Relaxed surfaces of RbThCuS2Se (Cmcm)

Miller indices refer to the conventional cell with roughly a = 4.1 Å, b = 14.6 Å, c = 10.8 Å. A slab's termination, or an adsorbate's site, needn't be the most stable one. Unless it was free, the lattice is the bulk crystal's, which may come from another functional.

A (010) slab (4 Cu, 4 Rb, 8 S, 4 Se and 4 Th atoms), relaxed in r2SCAN:
24
Lattice="4.1343 0 0 0 10.8498 0 0 0 30.726" pbc="T T F"
Rb 0 8.137 8.318
S 2.067 6.223 9.925
S 2.067 10.052 9.925
Se 0 2.712 10.555
Cu 2.067 8.137 11.235
Th 0 0.049 11.642
Th 0 5.376 11.642
Cu 2.067 2.712 12.029
Se 0 8.137 12.671
S 2.067 0.791 13.342
S 2.067 4.634 13.342
Rb 0 2.712 15.317
Rb 2.067 8.137 15.409
S 0 6.216 17.384
S 0 10.059 17.384
Se 2.067 2.712 18.055
Cu 0 8.137 18.697
Th 2.067 5.473 19.084
Th 2.067 10.801 19.084
Cu 0 2.712 19.491
Se 2.067 8.137 20.171
S 0 0.798 20.801
S 0 4.627 20.801
Rb 2.067 2.712 22.408

A (130) slab (8 Cu, 8 Rb, 16 S, 8 Se and 8 Th atoms), relaxed in r2SCAN:
48
Lattice="9.7137 0 0 0 10.8498 0 0 0 28.0859" pbc="T T F"
Rb 0.063 8.137 8.466
Se 3.614 8.137 8.635
Cu 6.031 8.137 8.61
S 7.041 6.176 8.848
S 7.041 10.099 8.848
Th 4.553 5.483 9.446
Th 4.553 10.792 9.446
S 1.888 0.746 9.768
Se 5.24 2.712 9.828
Rb 8.749 2.712 9.801
S 1.888 4.679 9.768
Cu 2.819 2.712 10.53
Cu 3.458 8.137 11.169
Rb 7.327 8.137 11.712
Se 1.01 8.137 11.781
S 4.447 6.224 12.031
S 4.447 10.051 12.031
Th 1.763 0.021 12.441
Th 1.763 5.404 12.441
S 8.866 0.792 12.959
S 8.866 4.633 12.959
Se 2.601 2.712 13.103
Rb 6.053 2.712 13.184
Cu 0.148 2.712 13.763
Cu 0.804 8.137 14.323
Rb 4.612 8.137 14.901
Se 8.064 8.137 14.983
S 1.799 6.216 15.127
S 1.799 10.058 15.127
Th 8.902 5.446 15.645
Th 8.902 10.829 15.645
S 6.218 0.799 16.055
S 6.218 4.626 16.055
Se 9.655 2.712 16.304
Rb 3.339 2.712 16.374
Cu 7.207 2.712 16.917
Cu 7.846 8.137 17.556
S 8.777 6.17 18.318
Rb 1.916 8.137 18.285
Se 5.425 8.137 18.257
S 8.777 10.104 18.318
Th 6.112 0.058 18.64
Th 6.112 5.367 18.64
S 3.624 0.751 19.237
S 3.624 4.674 19.237
Cu 4.634 2.712 19.476
Se 7.051 2.712 19.451
Rb 0.889 2.712 19.62
